Relaxed structures from a DFT study of gaseous HfS; name: hafnium monosulfide

They can include metastable forms and fragments. An ion may have rearranged or come apart. Learned potentials proposed many of the starting structures.

The neutral form of HfS (1 Hf and 1 S atoms, singlet), relaxed in ωB97X-D3(BJ):
2
pbc="F F F"
Hf 0.574 0.898 0.159
S -0.574 -0.898 -0.159

The cation of HfS (1 Hf and 1 S atoms, charge +1, doublet), relaxed in ωB97X-D3(BJ):
2
pbc="F F F"
Hf 0.557 0.886 0.144
S -0.557 -0.886 -0.144

The anion of HfS (1 Hf and 1 S atoms, charge -1, doublet), relaxed in ωB97X-D3(BJ):
2
pbc="F F F"
Hf 0.61 0.931 0.185
S -0.61 -0.931 -0.185
